Relaxed structures: amorphous Ge89Zn11 oxide

A learned potential made each cell by melting and quenching, and DFT then relaxed it at 0 K.

A cell of the glass, with its volume free (Ge31O66Zn4), relaxed in r2SCAN+rVV10:
101
Lattice="11.8497 0 0 0 11.8497 0 0 0 11.8497" pbc="T T T"
Ge 11.665 4.687 0.084
O 5.126 7.625 0.195
O 11.139 7.905 0.291
O 4.549 11.233 0.335
O 7.717 0.547 0.377
O 6.155 2.809 0.398
O 2.642 8.834 0.628
Ge 7.749 2.297 0.782
O 6.665 5.498 1.043
Zn 1.146 7.66 1.035
Ge 9.772 8.797 1.112
O 8.471 7.652 1.198
Ge 4.274 0.196 1.843
O 3.656 1.842 1.836
O 11.476 4.492 1.786
Zn 5.078 3.15 1.921
Ge 7.507 6.548 2.184
O 8.38 2.593 2.382
Zn 1.913 1.168 2.617
Zn 2.862 9.386 2.615
O 10.326 9.441 2.593
O 2.821 11.326 2.555
O 0.25 1.871 2.748
O 1.142 8.401 2.787
O 5.741 11.778 2.756
O 8.443 5.36 3.042
O 6.369 7.49 3.08
Ge 0.315 3.537 3.15
O 2.046 3.927 3.292
O 5.945 3.76 3.463
Ge 7.678 3.812 3.472
O 3.798 5.971 3.575
Ge 11.555 8.769 3.665
O 4.046 8.783 3.902
Ge 4.882 7.313 4.022
O 10.957 7.265 4.324
Ge 5.828 0.149 4.489
Ge 2.852 4.877 4.545
O 11.382 3.929 4.676
O 11.677 10.056 4.839
O 7.35 0.927 4.854
O 4.435 1.15 4.902
O 8.258 3.56 5.115
O 8.711 10.002 5.223
O 8.407 6.974 5.34
O 5.873 10.472 5.348
O 1.606 5.645 5.543
O 5.458 6.775 5.609
O 3.731 3.871 5.659
Ge 10.067 7.164 5.841
Ge 7.615 2.217 6.026
Ge 10.325 10.136 5.966
Ge 0.156 4.792 6.089
Ge 4.435 2.379 6.171
Ge 7.295 10.067 6.28
Ge 6.995 7.016 6.371
O 10.737 5.816 6.717
O 10.414 11.683 6.729
O 6.059 2.601 6.787
O 10.384 8.587 6.844
O 8.792 1.817 7.237
O 7.001 8.581 7.165
O 3.362 1.684 7.369
O 0.612 3.851 7.495
O 7.332 5.69 7.454
O 7.532 11.262 7.531
Ge 9.089 0.16 7.901
O 4.883 4.558 8.557
Ge 6.567 4.98 8.816
Ge 2.676 1.504 8.944
O 10.231 3.191 8.921
O 0.932 1.632 8.951
Ge 0.114 3.171 9.036
O 9.89 10.751 8.994
O 7.374 3.512 9.248
O 2.237 4.909 9.351
O 0.219 7.051 9.513
O 8.493 1.001 9.598
O 2.92 11.784 9.66
Ge 8.821 2.784 9.82
O 5.712 0.486 9.913
Ge 3.795 4.231 9.878
O 9.356 8.012 9.88
O 3.45 2.557 10.127
O 6.63 6.156 10.114
Ge 1.705 6.357 10.144
O 3.051 7.409 10.07
O 4.487 9.612 10.109
Ge 9.102 9.75 10.158
O 7.419 10.23 10.294
Ge 4.393 11.315 10.445
Ge 7.265 0.095 10.617
Ge 10.664 7.119 10.579
O 0.388 3.505 10.792
O 10.296 5.498 11.138
Ge 3.824 8.477 11.248
O 4.295 4.958 11.397
O 9.016 2.957 11.541
Ge 5.689 6.044 11.578
O 1.195 5.942 11.845
O 9.631 10.085 11.811

A cell of the glass, with its volume free (Ge31O66Zn4), relaxed in r2SCAN+rVV10:
101
Lattice="11.4038 0 0 0 11.4038 0 0 0 11.4038" pbc="T T T"
O 7.243 3.1 0.163
Ge 0.993 4.533 0.154
O 1.734 7.859 0.434
O 5.008 11.089 0.444
O 8.006 6.298 0.632
Ge 0.039 7.481 0.607
Ge 3.267 10.903 0.649
O 11.301 5.755 0.741
O 5.839 8.536 0.759
O 9.597 1.203 0.964
Ge 7.43 7.838 1.033
O 0.734 3.176 1.201
Ge 4.249 4.99 1.208
O 2.714 1.022 1.254
O 4.112 6.688 1.658
Ge 6.572 3.095 1.8
Ge 2.882 7.909 1.757
O 3.288 9.616 1.857
O 5.198 1.999 1.961
O 5.902 4.706 1.974
O 10.675 8.193 1.999
O 3.304 3.833 2.132
O 7.181 10.813 2.069
Zn 5.546 0.136 2.507
Ge 3.375 2.081 2.518
Ge 9.281 1.588 2.602
O 8.076 8.408 2.57
O 7.812 2.55 2.899
Ge 0.652 3.189 2.957
O 2.106 7.573 3.276
O 0.81 4.887 3.44
Ge 9.717 7.83 3.424
O 10.535 2.493 3.457
Ge 8.004 10.139 3.474
O 1.955 2.241 3.619
O 9.029 6.23 3.643
O 9.125 0.191 3.711
O 4.017 0.724 3.722
O 0.567 10.169 3.879
Ge 1.287 8.703 4.324
O 9.286 9.21 4.45
O 11.266 7.436 4.559
O 6.659 10.05 4.647
O 7.382 4.388 4.872
Ge 0.346 5.703 4.886
Zn 10.559 10.861 4.921
O 6.15 1.691 5.023
Ge 8.767 5.409 5.15
Ge 4.522 1.042 5.381
O 10.386 4.794 5.57
O 2.505 8.923 5.571
Ge 7.05 2.956 5.811
O 1.571 6.019 6.088
O 4.592 10.91 6.208
O 8.632 2.365 6.311
Ge 6.125 10.036 6.301
O 3.752 2.21 6.44
O 8.46 6.378 6.584
O 10.237 11.285 6.696
O 5.772 8.46 6.973
Ge 2.11 9.405 7.192
O 6.188 3.454 7.27
O 7.133 11.052 7.349
O 0.414 8.956 7.368
O 1.127 3.779 7.472
Ge 1.154 5.526 7.738
O 2.187 11.095 7.705
Ge 4.693 2.725 7.858
Ge 10.658 10.194 7.935
Ge 9.124 2.588 7.964
Ge 9.296 5.879 8.054
O 10.995 6.25 8.112
O 3.157 8.574 8.289
O 10.655 1.966 8.455
O 8.903 4.236 8.51
Ge 4.845 8.24 8.473
O 9.206 9.379 8.528
Ge 6.733 0.501 8.808
O 5.172 1.301 8.804
O 3.764 3.85 8.758
Ge 0.692 2.846 8.876
O 2.279 6.087 8.918
O 8.037 1.715 9.053
O 4.953 6.624 9.107
O 8.49 6.786 9.322
Ge 1.616 11.398 9.349
O 11.357 10.874 9.424
O 5.546 9.508 9.49
O 1.839 1.723 9.55
Ge 3.753 5.378 9.667
Ge 9.166 8.307 9.885
O 0.297 4.094 10.025
O 7.15 11.311 10.427
O 10.749 8.142 10.566
O 2.505 10.502 10.553
O 5.023 4.928 10.955
Zn 8.295 1.502 11.089
O 8.049 8.957 11.112
Ge 6.175 9.935 11.096
Zn 6.97 5.012 11.183
O 2.687 5.048 11.287

A cell of the glass, with its volume free (Ge31O66Zn4), relaxed in r2SCAN+rVV10:
101
Lattice="11.5753 0 0 0 11.5753 0 0 0 11.5753" pbc="T T T"
Ge 8.661 5.76 0.094
Ge 1.172 4.435 0.175
Zn 1.477 7.435 0.312
Ge 9.69 10.876 0.398
O 1.976 2.863 0.581
O 1.66 11.376 0.615
Ge 5.874 4.748 0.71
O 2.386 5.644 0.825
Ge 6.916 9.816 0.891
O 4.429 1.757 1.141
O 6.781 3.31 1.215
O 8.666 9.703 1.177
O 0.03 4.212 1.519
O 6.432 8.258 1.617
O 1.651 8.709 1.626
O 10.552 0.181 1.652
O 9.008 5.243 1.742
O 6.181 11.141 1.667
O 4.931 5.793 1.762
Ge 2.915 2.358 1.937
Ge 3.315 5.457 2.334
Zn 1.35 11.124 2.496
Zn 4.705 0.193 2.596
Ge 10.57 5.122 2.551
O 8.965 2.484 2.791
O 2.765 0.91 2.893
Ge 7.296 3.118 2.895
O 3.196 3.817 2.948
Ge 9.735 0.918 3.019
O 10.968 6.801 2.966
Ge 2.563 8.476 3.055
O 4.225 9.181 3.055
O 6.867 4.775 3.328
Ge 5.815 8.428 3.255
O 2.77 6.737 3.418
O 6.076 2.106 3.662
O 8.477 0.023 3.798
O 11.272 0.793 3.894
O 1.892 9.816 4.023
O 10.745 4.336 4.122
O 9.796 9.118 4.083
O 5.67 7.038 4.315
O 6.815 9.455 4.257
Ge 10.133 7.432 4.386
Ge 8.406 10.044 4.582
O 4.811 11.568 4.587
O 8.604 6.637 4.688
Ge 7.385 5.37 4.889
Zn 3.434 10.328 5.128
Ge 5.635 1.391 5.207
O 1.658 1.991 5.237
O 8.169 3.793 5.259
Ge 0.086 1.277 5.531
Ge 9.87 3.844 5.566
O 11.209 7.373 5.768
O 10.365 2.272 6.107
Ge 5.282 7.018 6.096
O 4.286 8.856 6.076
O 7.079 1.235 6.175
O 4.43 2.31 6.155
O 6.356 5.579 6.248
O 3.716 6.241 6.301
O 8.451 10.288 6.324
Ge 2.843 1.709 6.497
O 0.035 11.474 6.619
O 2.816 11.487 6.772
O 10.061 4.971 6.883
O 1.234 5.3 7.007
Ge 11.306 6.176 7.032
Ge 7.422 11.415 7.177
O 6.05 7.828 7.526
O 1.459 9.177 7.614
Ge 5.081 9.286 7.607
O 5.813 10.851 7.604
Ge 2.823 5.666 7.651
Ge 1.329 10.935 7.651
O 1.845 2.203 7.849
O 3.518 4.267 8.407
O 11.012 6.979 8.571
O 8.148 0.21 8.701
Ge 2.445 8.548 8.933
O 2.631 6.834 8.962
O 3.973 9.39 8.965
Ge 2.495 3.081 9.233
O 1.275 11.425 9.321
O 3.515 1.865 9.948
O 1.193 3.944 10.02
Ge 10.546 6.291 10.093
Ge 7.339 0.184 10.261
O 6.191 1.481 10.309
O 9.563 4.832 10.404
O 1.673 8.9 10.481
O 6.762 10.135 10.702
O 10.869 10.155 10.921
Ge 1.012 10.571 10.854
Ge 4.82 2.224 11.06
O 4.822 3.99 11.097
O 0.382 6.084 11.124
O 9.447 7.274 11.11
O 8.69 0.575 11.307
O 6.952 5.835 11.453

A cell of the glass, with its volume free (Ge31O65Zn3), relaxed in r2SCAN+rVV10:
99
Lattice="11.2243 0 0 0 11.2243 0 0 0 11.2243" pbc="T T T"
O 1.845 5.74 0.04
Ge 1.146 4.057 0.246
O 0.092 2.379 0.36
O 1.758 0.277 0.523
Ge 11.218 0.494 0.508
Ge 5.005 8.708 0.647
O 8.788 8.745 0.615
O 3.886 7.272 0.705
O 0.458 8.569 0.759
Ge 5.939 4.092 1.053
O 4.264 4.558 1.118
O 8.852 3.525 1.269
O 6.949 5.508 1.298
O 9.875 6.25 1.345
Zn 2.132 7.958 1.365
Ge 10.172 8.005 1.392
O 4.28 1.04 1.502
O 3.451 9.43 1.577
Ge 2.977 11.095 1.693
Ge 8.587 5.165 1.828
O 1.579 3.966 1.952
O 5.961 9.075 2.096
O 10.736 0.185 2.213
O 6.139 3.06 2.435
Ge 5.143 1.716 2.873
O 1.833 6.836 3.015
O 10.285 8.38 3.098
Ge 1.41 5.047 3.289
O 6.303 0.553 3.415
O 2.533 11.047 3.412
O 8.481 4.986 3.571
O 7.486 7.496 3.629
Ge 10.793 1.072 3.738
Ge 5.867 8.306 3.652
O 1.051 2.132 3.78
O 10.991 4.962 3.8
O 9.556 2.353 3.856
O 4.544 7.201 3.866
O 3.97 2.209 4.097
Ge 8.927 8.526 4.146
O 8.525 10.203 4.154
Ge 2.486 1.313 4.321
Ge 2.95 6.853 4.48
O 2.647 5.086 4.585
Ge 9.982 3.818 4.702
Ge 7.005 10.888 4.71
Ge 8.202 6.008 5.046
O 5.975 9.466 4.976
O 10.86 0.224 5.24
O 9.168 7.444 5.507
O 6.593 6.047 5.703
O 2.475 7.997 5.729
O 8.961 4.639 5.9
O 7.577 0.753 5.963
O 2.275 0.966 6.045
O 5.972 3.238 6.001
O 11.137 3.354 6.069
O 0.475 6.274 6.244
O 5.035 0.567 6.49
Zn 0.227 1.262 6.682
Ge 5.932 4.823 6.75
Ge 6.347 1.703 6.763
O 4.337 5.554 6.9
Ge 1.297 7.623 7.038
Ge 0.233 4.756 7.124
Ge 3.505 0.724 7.292
O 0.566 8.95 7.93
O 1.682 4.258 7.958
O 10.15 5.212 8.184
O 3.094 10.52 8.16
O 3.542 2.156 8.278
O 6.734 4.725 8.307
Ge 3.863 6.485 8.299
O 2.157 6.794 8.327
O 6.728 1.84 8.45
O 4.555 8.098 8.409
O 0.674 1.62 8.475
Ge 1.951 2.743 8.808
Ge 7.08 3.335 9.308
O 8.064 9.266 9.307
Ge 3.727 9.377 9.302
O 8.798 3.244 9.613
O 4.314 5.48 9.654
Ge 10.068 5.904 9.756
Ge 0.577 8.904 9.807
O 10.803 7.457 9.916
O 8.405 6.322 10.129
O 2.293 8.831 10.183
Zn 8.963 10.615 10.17
O 10.978 10.442 10.3
O 2.308 3.216 10.456
Ge 7.837 7.995 10.469
O 4.771 9.952 10.577
O 10.748 4.528 10.738
O 6.206 3.21 10.796
O 6.21 7.716 10.97
O 9.432 0.971 11.142
Ge 9.627 2.813 11.097
Ge 3.595 5.698 11.216

A cell of the glass, with its volume free (Ge31O66Zn4), relaxed in r2SCAN+rVV10:
101
Lattice="12.0376 0 0 0 12.0376 0 0 0 12.0376" pbc="T T T"
Ge 11.198 9.367 0.007
O 2.405 11.37 0.111
O 10.47 1.525 0.191
O 0.517 6.045 0.186
O 2.866 7.337 0.365
O 11.536 11.04 0.384
Ge 4.166 8.499 0.485
O 8.68 11.517 0.598
Ge 9.41 5.739 0.762
O 5.491 7.434 0.86
O 6.427 2.789 0.981
Ge 10.313 0.029 1.075
Ge 7.1 7.991 1.331
O 7.923 6.397 1.41
O 10.821 8.521 1.507
Ge 2.479 10.613 1.645
O 1.288 9.334 1.815
O 3.99 9.669 1.78
Ge 0.275 5.718 1.892
O 10.599 5.291 1.957
O 8.231 9.206 2.077
O 1.436 4.501 2.321
Ge 6.31 2.969 2.732
O 10.546 0.051 2.789
Ge 0.019 8.643 2.777
O 2.272 11.644 3.045
O 5.454 4.4 3.121
O 0.53 6.979 3.084
O 0.269 2.25 3.17
O 8.019 2.858 3.237
O 6.581 7.805 3.24
O 5.383 1.604 3.38
Zn 6.269 5.973 3.461
Ge 1.423 3.449 3.707
Ge 8.125 8.589 3.72
Ge 11.363 1.035 3.996
O 3.04 2.953 4.047
O 9.366 7.393 4.037
O 11.677 9.394 4.271
Ge 4.231 1.859 4.691
Ge 8.921 2.987 4.732
O 9.917 4.451 4.746
Ge 2.021 11.606 4.777
O 10.066 1.681 4.954
O 7.492 5.466 4.955
O 8.194 9.744 4.994
O 0.415 0.215 5.096
O 0.975 4.281 5.167
Ge 9.329 6.069 5.207
O 3.375 0.497 5.383
O 7.023 0.28 5.455
Zn 11.87 8.236 5.681
O 2.123 10.12 5.697
O 11.091 6.438 5.782
O 5.799 7.264 6.011
O 5.174 2.376 6.112
Ge 7.233 10.701 6.078
O 7.928 2.877 6.177
Ge 11.957 4.967 6.318
O 5.625 10.075 6.37
Ge 6.723 1.657 6.517
Ge 6.989 6.107 6.552
O 8.692 6.547 6.838
O 11.011 3.724 7.117
Ge 5.292 8.521 7.153
O 0.857 8.453 7.334
O 3.571 8.372 7.355
Ge 2.304 9.577 7.361
O 0.934 5.693 7.547
O 8.24 10.754 7.52
O 6.346 5.146 7.862
O 6.884 1.095 8.205
Ge 0.554 7.101 8.499
O 6.26 8.261 8.541
O 8.634 3.765 8.726
Ge 10.381 3.792 8.735
O 2.296 10.622 8.704
Ge 7.939 11.858 8.839
O 10.97 7.69 8.943
Ge 7.429 4.937 9.223
O 9.477 0.142 9.626
O 10.943 5.193 9.601
O 8.235 6.459 9.619
O 10.885 2.437 9.68
O 1.759 6.943 9.75
Ge 9.951 6.621 9.897
Zn 5.984 9.093 10.158
O 7.235 10.856 10.153
Zn 2.669 10.523 10.521
Ge 9.717 1.577 10.645
O 6.514 4.343 10.587
O 8.021 1.966 10.866
O 9.814 9.47 10.937
O 4.26 9.311 10.956
O 0.566 8.802 11.168
Ge 1.442 7.284 11.439
Ge 8.348 10.274 11.461
O 10.033 6.893 11.621
Ge 7.429 3.366 11.743
O 7.221 8.94 11.781
O 8.942 4.237 12.017

A cell of the glass, with its volume free (Ge31O66Zn4), relaxed in r2SCAN+rVV10:
101
Lattice="11.6115 0 0 0 11.6115 0 0 0 11.6115" pbc="T T T"
O 9.776 7.859 0.12
O 9.065 2.621 0.284
O 1.857 11.191 0.441
Ge 1.55 9.474 0.461
O 11.066 5.464 0.717
Ge 8.313 10.588 0.678
Ge 8.325 4.08 0.831
O 6.581 3.982 0.904
Ge 1.159 5.284 0.91
O 3.175 8.941 0.851
O 4.68 0.147 0.982
Ge 3.595 7.278 1.232
O 7.527 0.346 1.535
Ge 2.991 0.194 1.604
O 2.583 1.86 1.567
O 1.963 6.697 1.557
Ge 10.332 8.502 1.655
O 0.337 9.151 1.669
O 3.968 4.239 1.806
O 9.214 9.802 1.956
O 1.172 4.05 2.13
Ge 5.947 0.547 2.187
Ge 5.596 3.809 2.32
O 8.993 4.517 2.4
Ge 2.679 3.277 2.526
O 4.749 7.286 2.487
O 7.541 6.94 2.68
O 5.619 2.129 2.839
O 10.312 7.215 2.82
Ge 8.998 6.097 3.159
O 5.634 10.877 3.316
O 2.722 11.357 3.283
Ge 6.008 6.646 3.519
O 5.961 4.863 3.664
O 2.446 8.617 3.888
O 2.975 3.138 4.251
O 2.103 5.762 4.349
Ge 2.662 10.217 4.6
O 9.293 5.844 4.865
Ge 1.795 7.371 4.924
O 5.959 7.457 4.997
Ge 5.692 11.029 5.044
O 0.09 7.701 5.138
Ge 2.131 4.272 5.303
O 0.498 3.674 5.409
O 5.691 1.108 5.474
O 7.223 10.293 5.496
O 1.24 10.341 5.639
O 4.155 10.282 5.566
Ge 10.37 6.818 5.848
O 10.019 10.898 6.113
O 2.898 7.525 6.349
O 9.672 2.579 6.422
O 0.617 1.215 6.581
Zn 5.039 7.26 6.579
Ge 11.395 2.732 6.694
O 9.266 7.9 6.679
Ge 8.349 10.917 6.686
Ge 0.077 11.179 6.656
O 2.83 4.687 6.844
O 11.13 5.722 6.945
O 7.758 0.878 7.183
Ge 5.809 1.527 7.192
O 4.33 2.518 7.339
O 5.504 5.479 7.381
O 6.799 2.976 7.727
Ge 4.301 4.208 7.714
Ge 8.519 2.524 7.774
O 0.659 8.092 7.946
O 5.423 8.613 7.874
O 5.259 0.035 8.018
Ge 2.395 8.059 7.958
O 2.846 9.748 8.141
O 8.03 9.956 8.125
O 8.823 4.45 8.213
Zn 7.202 5.492 8.233
O 11.572 3.485 8.3
Ge 8.76 8.376 8.276
Ge 4.574 10.07 8.337
Ge 10.543 4.902 8.361
O 0.095 10.824 8.38
O 3.095 6.905 9.025
O 7.62 7.281 9.055
Ge 0.023 9.245 9.111
O 9.322 1.925 9.21
O 10.019 8.741 9.414
O 4.107 4.339 9.465
O 10.76 6.087 9.608
Zn 6.37 8.606 9.916
O 4.869 9.908 10.068
Ge 3.308 5.666 10.242
O 6.827 1.275 10.461
O 1.001 8.914 10.517
Ge 8.534 1.415 10.704
Zn 5.838 11.351 10.8
O 1.842 4.998 10.927
O 8.516 5.351 11.226
Ge 10.018 6.234 11.175
O 9.34 11.518 11.197
O 4.312 6.488 11.432
O 7.083 9.742 11.408
